Relaxed surfaces of Ti4SiC3 (P63/mmc)

Miller indices refer to the conventional cell with roughly a = 3.1 Å, c = 22.6 Å. A slab's termination, or an adsorbate's site, needn't be the most stable one. Unless it was free, the lattice is the bulk crystal's, which may come from another functional.

A (10-13) slab (30 C, 10 Si and 40 Ti atoms), relaxed in r2SCAN with the first 27 atoms held:
80
Lattice="3.0713 0 0 1.5356 23.9951 0 0 0 27.6602" pbc="T T F"
Ti 3.071 6.585 11.757
C 1.536 5.039 12.152
Si 3.071 13.648 12.367
Ti 1.536 11.434 12.526
Ti 3.071 3.717 12.625
C 1.536 16.889 12.57
C 3.071 19.573 12.576
C 1.536 22.257 12.582
Si 1.536 1.503 12.785
C 3.071 10.112 13
Ti 1.536 8.565 13.395
C 3.071 7.133 13.83
Ti 3.071 17.845 13.847
Ti 1.536 20.415 13.813
Ti 3.071 22.989 13.78
Ti 1.536 15.272 13.88
Ti 1.536 5.7 14.265
C 3.071 4.154 14.66
Si 1.536 12.763 14.875
Ti 3.071 10.549 15.035
Ti 1.536 2.832 15.134
C 3.071 16.004 15.078
C 1.536 18.688 15.084
C 3.071 21.372 15.091
Si 3.071 0.618 15.293
C 1.536 9.227 15.509
Ti 3.071 7.681 15.903
Ti 1.536 13.077 7.638
Si 3.071 15.213 7.602
C 1.536 23.979 7.799
C 3.071 11.762 7.934
Ti 1.536 10.292 8.502
Ti 1.536 0.815 8.679
C 3.071 8.852 8.787
Ti 1.536 16.911 8.887
Ti 1.536 22.388 8.908
Ti 3.071 19.491 8.983
Ti 1.536 7.469 9.318
C 3.071 5.922 9.615
Si 1.536 14.513 9.848
C 1.536 20.436 9.943
C 3.071 17.772 10.043
Ti 1.536 4.644 10.091
Ti 3.071 12.301 10.051
C 3.071 23.166 10.075
Si 3.071 2.438 10.248
C 1.536 10.947 10.492
Ti 3.071 9.451 10.922
C 1.536 8.002 11.318
Ti 3.071 21.33 11.316
Ti 1.536 23.92 11.3
Ti 3.071 16.121 11.382
Ti 1.536 18.685 11.362
C 1.536 6.268 16.342
Ti 1.536 16.933 16.333
Ti 3.071 19.559 16.318
Ti 1.536 22.136 16.267
Ti 3.071 14.401 16.456
Ti 3.071 4.821 16.739
C 1.536 3.332 17.166
Si 3.071 11.845 17.361
Ti 3.071 1.984 17.602
Ti 1.536 9.631 17.56
C 1.536 15.095 17.59
C 3.071 17.8 17.579
C 1.536 20.523 17.701
Si 3.071 23.798 17.757
C 3.071 8.352 18.044
Ti 1.536 6.805 18.343
Ti 1.536 18.558 18.691
Ti 3.071 21.446 18.74
C 3.071 5.418 18.874
Ti 1.536 13.47 18.954
Ti 3.071 16.06 19.058
Ti 1.536 3.979 19.158
C 3.071 2.496 19.714
C 3.071 14.029 19.926
C 1.536 17.075 19.88
Ti 1.536 1.177 20.009
Si 1.536 23.043 20.13

A (10-16) slab (30 C, 10 Si and 40 Ti atoms), relaxed in r2SCAN with the first 32 atoms held:
80
Lattice="3.0713 0 0 0 27.6907 0 0 0 25.195" pbc="T T F"
Ti 1.536 21.084 10.64
C 0 25.673 10.621
C 1.536 18.978 11.324
Ti 0 23.567 11.306
Si 1.536 1.047 11.697
C 1.536 4.622 12.049
Ti 0 9.21 12.03
Ti 0 12.207 11.974
Ti 1.536 26.052 11.974
Ti 0 3.221 12.146
Ti 0 6.217 12.089
C 1.536 7.714 12.06
C 1.536 10.806 12.07
Ti 1.536 17.066 12.146
C 0 21.559 12.06
Si 1.536 14.381 12.422
Ti 0 19.551 12.813
C 1.536 24.14 12.795
C 0 17.445 13.498
Ti 1.536 22.034 13.479
Si 0 27.204 13.871
Ti 1.536 10.674 14.147
Ti 0 24.519 14.147
C 0 3.089 14.222
C 0 6.181 14.233
Ti 1.536 7.678 14.204
C 0 9.273 14.244
C 1.536 20.026 14.233
Ti 1.536 1.688 14.319
Ti 1.536 4.684 14.263
Ti 0 15.533 14.319
Si 0 12.848 14.595
Si 1.536 4.066 7.295
C 1.536 7.705 7.666
C 1.536 10.78 7.675
C 1.536 13.863 7.677
Ti 0 15.211 7.731
Ti 1.536 1.493 7.798
Ti 0 6.345 7.783
Ti 0 9.288 7.811
Ti 0 12.247 7.798
Ti 1.536 19.961 7.834
C 0 24.456 7.874
Si 1.536 17.416 8.021
Ti 0 22.664 8.542
C 1.536 27.396 8.49
C 0 20.468 9.033
Ti 1.536 25.132 8.967
Si 0 2.59 9.588
Ti 1.536 13.74 9.841
Ti 0 27.576 9.764
C 0 6.156 9.86
Ti 1.536 7.745 9.92
C 0 9.241 9.878
Ti 1.536 10.75 9.894
C 0 12.317 9.883
C 1.536 23.08 9.865
Ti 1.536 4.755 9.961
Ti 0 18.561 9.982
Si 0 15.925 10.243
Ti 1.536 18.035 14.961
C 0 22.624 14.998
Ti 0 20.575 15.618
C 1.536 15.969 15.698
Si 1.536 25.752 16.046
Ti 0 3.195 16.332
Ti 0 6.161 16.312
Ti 0 9.106 16.309
Ti 1.536 22.966 16.306
Ti 0 0.232 16.413
C 1.536 7.743 16.449
C 1.536 1.586 16.467
C 1.536 4.664 16.452
C 0 18.609 16.564
Si 1.536 11.41 16.66
Ti 1.536 14.03 16.776
Ti 0 16.469 17.015
C 1.536 21.131 17.055
Ti 1.536 19.314 17.69
C 0 14.715 17.779

A (10-15) slab (30 C, 10 Si and 40 Ti atoms), relaxed in r2SCAN with the first 26 atoms held:
80
Lattice="3.0713 0 0 1.5356 26.248 0 0 0 25.7078" pbc="T T F"
Ti 3.071 9.613 10.943
Si 1.536 4.428 10.981
C 1.536 8.02 11.035
Ti 1.536 25.491 11.019
Ti 3.071 6.632 11.247
C 3.071 20.919 11.417
Ti 1.536 1.775 11.478
C 1.536 23.553 11.936
Ti 3.071 19.082 12.394
C 3.071 26.186 12.455
Ti 1.536 14.226 12.625
C 3.071 12.837 12.838
Ti 1.536 11.244 12.93
Si 3.071 16.429 12.892
Ti 1.536 21.614 12.854
C 3.071 9.755 13.083
Ti 1.536 8.266 13.236
Si 3.071 3.081 13.274
C 3.071 6.672 13.328
Ti 3.071 24.143 13.312
Ti 1.536 5.284 13.541
C 1.536 19.572 13.71
Ti 3.071 0.428 13.772
C 3.071 22.205 14.229
Ti 1.536 17.734 14.687
C 1.536 24.838 14.749
C 1.536 25.986 7.546
Ti 3.071 21.52 7.877
C 1.536 2.604 7.999
Ti 1.536 16.823 8.135
C 3.071 15.479 8.193
Si 3.071 19.012 8.31
Ti 1.536 24.291 8.388
C 3.071 12.423 8.455
Ti 1.536 13.89 8.458
Ti 1.536 0.563 8.57
C 3.071 9.362 8.714
Ti 1.536 10.949 8.719
Si 3.072 5.729 8.791
Ti 3.071 3.092 9.019
Ti 1.536 8.013 8.962
C 1.536 22.175 8.995
C 3.071 24.838 9.644
Ti 1.536 20.366 10.124
C 3.071 1.275 10.201
Ti 3.071 15.559 10.36
C 1.536 14.149 10.535
Si 1.536 17.775 10.579
Ti 3.071 22.921 10.585
Ti 3.071 12.595 10.671
C 1.536 11.093 10.782
Ti 3.071 12.824 14.89
C 1.536 11.459 15.127
Ti 3.071 20.285 15.134
Ti 3.071 9.884 15.211
C 1.536 8.408 15.385
Si 1.536 14.976 15.428
Ti 3.071 6.91 15.496
Si 1.536 1.74 15.571
C 1.536 5.354 15.638
Ti 1.536 22.872 15.584
Ti 3.071 3.945 15.807
C 3.071 18.255 16.025
Ti 3.071 25.396 16.045
C 1.536 20.937 16.68
C 3.071 23.586 17.066
Ti 1.536 11.486 17.195
Si 3.071 13.83 17.328
Ti 3.071 16.451 17.342
Ti 1.536 18.873 17.276
Ti 1.536 8.552 17.449
C 3.071 10.148 17.455
Ti 1.536 5.606 17.713
C 3.071 7.082 17.711
Ti 3.071 21.711 17.793
Si 3.071 0.465 17.859
Ti 1.536 2.667 18.025
C 3.071 4.018 17.973
C 1.536 17.236 18.265
Ti 1.536 24.155 18.327
